Relaxed structures: MgAl2Se4 on BiITe

In the stack, the two sheets are strained by up to about 3% to share a cell.

The stack (Al8Bi3I3Mg4Se16Te3), relaxed in r2SCAN+rVV10:
37
Lattice="7.6429 0 0 3.8215 6.619 0 0 0 31.0475" pbc="T T F"
I 2.559 0.001 7.024
I 6.371 2.213 7.025
I 2.549 4.409 7.025
Bi 0.005 0.001 9.079
Bi 3.826 2.209 9.078
Bi 7.648 4.413 9.078
Te 5.114 0 10.758
Te 1.274 2.201 10.769
Te 5.092 4.423 10.765
Se 0.312 0.169 14.445
Se 4.126 0.172 14.468
Se 2.227 3.485 14.453
Se 6.051 3.474 14.459
Al 2.219 1.276 15.532
Al 6.048 1.271 15.533
Al 4.137 4.584 15.53
Al 7.958 4.581 15.534
Se 2.216 1.275 17.811
Se 6.04 1.272 17.811
Se 4.13 4.583 17.81
Se 7.951 4.582 17.812
Mg 0.292 0.166 19.262
Mg 4.114 0.166 19.261
Mg 2.203 3.475 19.261
Mg 6.025 3.475 19.261
Se 4.128 2.375 20.71
Se 7.949 2.375 20.711
Se 6.039 5.684 20.71
Se 9.86 5.684 20.71
Al 4.135 2.378 22.99
Al 7.956 2.378 22.99
Al 6.046 5.687 22.99
Al 9.867 5.687 22.99
Se 0.313 0.171 24.065
Se 4.134 0.171 24.065
Se 2.223 3.48 24.065
Se 6.045 3.481 24.065
